Relaxed crystal structures

K3BiF6 (Fm-3m), relaxed in r2SCAN:
{"group": "Fm-3m", "cell": {"a": 9.444}, "sites": [["K", "4a", 0, 0, 0], ["K", "8c", 0.25, 0.25, 0.25], ["Bi", "4b", 0.5, 0.5, 0.5], ["F", "24e", 0.2628, 0, 0]]}

Cs3GaF6 (Fm-3m), relaxed in r2SCAN:
{"group": "Fm-3m", "cell": {"a": 9.396}, "sites": [["Cs", "4a", 0, 0, 0], ["Cs", "8c", 0.25, 0.25, 0.25], ["Ga", "4b", 0.5, 0.5, 0.5], ["F", "24e", 0.2978, 0, 0]]}

Tl3AlF6 (Fm-3m), relaxed in r2SCAN:
{"group": "Fm-3m", "cell": {"a": 8.856}, "sites": [["Tl", "4a", 0, 0, 0], ["Tl", "8c", 0.25, 0.25, 0.25], ["Al", "4b", 0.5, 0.5, 0.5], ["F", "24e", 0.2956, 0, 0]]}

Cs3AlF6 (Fm-3m), relaxed in PBE0:
{"group": "Fm-3m", "cell": {"a": 9.33}, "sites": [["Cs", "4a", 0, 0, 0], ["Cs", "8c", 0.25, 0.25, 0.25], ["Al", "4b", 0.5, 0.5, 0.5], ["F", "24e", 0.3045, 0, 0]]}

K3CoF6 (Fm-3m), relaxed in r2SCAN:
{"group": "Fm-3m", "cell": {"a": 8.563}, "sites": [["K", "4a", 0, 0, 0], ["K", "8c", 0.25, 0.25, 0.25], ["Co", "4b", 0.5, 0.5, 0.5], ["F", "24e", 0.2855, 0, 0]]}
